Relaxed surfaces of Sc5GeTe4 (I4/m)

Miller indices refer to the conventional cell with roughly a = 9.3 Å, c = 5.8 Å. A slab's termination, or an adsorbate's site, needn't be the most stable one. Unless it was free, the lattice is the bulk crystal's, which may come from another functional.

A (001) slab (4 Ge, 20 Sc and 16 Te atoms), relaxed in r2SCAN+rVV10:
40
Lattice="9.1895 0 0 0 9.1895 0 0 0 23.563" pbc="T T F"
Te 6.404 0.882 7.173
Te 0.882 2.785 7.173
Te 8.307 6.404 7.173
Te 2.785 8.307 7.173
Ge 4.595 4.595 7.518
Sc 3.725 2.069 7.677
Sc 7.12 3.725 7.677
Sc 2.069 5.465 7.677
Sc 5.465 7.12 7.677
Sc 0 0 7.808
Sc 6.686 0.875 10.154
Sc 0.875 2.504 10.154
Sc 8.314 6.686 10.154
Sc 2.504 8.314 10.154
Ge 0 0 10.434
Sc 4.595 4.595 10.38
Te 3.742 1.785 10.465
Te 7.404 3.742 10.465
Te 1.785 5.447 10.465
Te 5.447 7.404 10.465
Te 6.38 0.852 13.098
Te 0.852 2.81 13.098
Ge 4.595 4.595 13.129
Te 8.337 6.38 13.098
Te 2.81 8.337 13.098
Sc 0 0 13.183
Sc 3.719 2.091 13.409
Sc 7.099 3.719 13.409
Sc 2.091 5.47 13.409
Sc 5.47 7.099 13.409
Sc 4.595 4.595 15.755
Sc 6.664 0.87 15.886
Sc 0.87 2.526 15.886
Sc 8.32 6.664 15.886
Sc 2.526 8.32 15.886
Ge 0 0 16.045
Te 3.712 1.809 16.39
Te 7.38 3.712 16.39
Te 1.809 5.477 16.39
Te 5.477 7.38 16.39

A (112) slab (4 Ge, 20 Sc and 16 Te atoms), relaxed in r2SCAN+rVV10:
40
Lattice="7.1107 0 0 0 12.9959 0 0 0 25.9938" pbc="T T F"
Te 5.097 1.149 7.302
Te 0.079 9.053 8.274
Sc 6.338 11.809 8.379
Sc 0.183 2.119 8.813
Ge 1.393 12.881 9.196
Te 2.405 3.987 9.264
Sc 1.184 6.654 9.488
Sc 3.583 1.23 9.826
Sc 2.201 10.419 9.79
Te 3.669 7.848 9.896
Te 4.734 11.609 10.679
Sc 4.707 5.317 10.859
Sc 6.134 8.907 11.071
Te 5.859 2.62 11.195
Ge 6.984 6.471 11.736
Sc 7.101 12.97 11.751
Sc 1.107 4.143 12.009
Te 1.247 10.409 12.41
Sc 2.175 7.619 12.539
Te 2.426 1.398 12.588
Te 3.512 5.1 13.406
Sc 3.763 11.875 13.455
Te 4.691 9.085 13.584
Sc 4.831 2.355 13.985
Sc 5.948 6.524 14.243
Ge 6.064 0.027 14.258
Te 0.079 3.878 14.799
Sc 6.915 10.587 14.923
Sc 1.231 1.181 15.135
Te 1.204 7.885 15.315
Te 2.269 11.646 16.097
Sc 2.355 5.268 16.168
Sc 3.737 9.075 16.204
Sc 4.754 12.839 16.506
Te 3.533 2.511 16.73
Ge 4.545 6.613 16.798
Sc 5.755 4.379 17.18
Sc 6.71 7.684 17.614
Te 5.859 10.441 17.72
Te 0.841 5.349 18.692

A (130) slab (4 Ge, 20 Sc and 16 Te atoms), relaxed in r2SCAN+rVV10 with the first 17 atoms held:
40
Lattice="5.7754 0 0 2.8877 14.5299 0 0 0 27.7059" pbc="T T F"
Te 5.775 6.324 11.538
Sc 2.888 6.629 11.459
Sc 2.888 10.333 11.933
Te 5.775 10.412 12.237
Sc 0 0 12.749
Ge 2.888 0 12.749
Te 2.888 4.117 13.262
Sc 5.775 4.196 13.566
Sc 5.775 7.901 14.04
Te 2.888 8.205 13.961
Te 2.888 12.136 14.444
Sc 5.775 12.441 14.365
Sc 2.888 1.616 14.839
Te 5.775 1.695 15.143
Sc 2.888 5.812 15.655
Ge 5.775 5.812 15.655
Te 5.775 9.929 16.168
Te 5.775 6.923 7.32
Sc 2.888 6.915 7.997
Te 5.775 11.2 8.038
Sc 2.888 10.877 8.494
Te 2.888 4.336 9.131
Sc 5.775 4.768 9.282
Sc 5.775 8.729 9.729
Ge 2.888 8.703 9.865
Te 2.888 12.95 10.343
Sc 5.775 12.762 10.677
Te 5.775 2.33 10.952
Sc 2.888 2.185 11.24
Sc 2.888 9.93 16.481
Sc 2.888 13.653 16.795
Te 5.775 14.027 16.944
Sc 5.775 3.704 17.095
Te 2.888 3.422 17.442
Sc 5.775 7.592 17.743
Te 2.888 7.359 18.107
Sc 5.775 11.53 18.462
Ge 2.888 11.719 18.557
Sc 2.888 9.533 19.87
Te 5.775 9.273 20.367

A (100) slab (3 Ge, 15 Sc and 12 Te atoms), relaxed in r2SCAN+rVV10 with the first 10 atoms held:
30
Lattice="5.7754 0 0 0 9.1895 0 0 0 27.768" pbc="T T F"
Sc 2.888 2.493 12.045
Te 0 2.806 12.066
Sc 0 0 12.917
Ge 2.888 0 12.917
Te 0 6.383 13.767
Sc 2.888 6.697 13.789
Te 2.888 3.744 14.705
Sc 0 3.723 15.019
Sc 2.888 0.872 15.41
Te 0 0.851 15.723
Te 2.888 7.29 7.293
Sc 0 6.917 7.669
Ge 0 4.461 8.299
Sc 2.888 4.627 8.491
Te 2.888 1.788 9.073
Sc 0 2.076 9.352
Te 0 8.345 10.114
Sc 2.888 8.333 10.328
Sc 0 5.466 10.825
Te 2.888 5.466 11.181
Te 2.888 7.339 16.531
Sc 0 7.146 16.809
Ge 0 4.576 17.514
Sc 2.888 4.588 17.634
Sc 0 2.044 18.253
Te 2.888 1.786 18.483
Sc 2.888 8.092 19.195
Te 0 8.533 19.591
Sc 0 5.72 19.844
Te 2.888 5.496 20.495
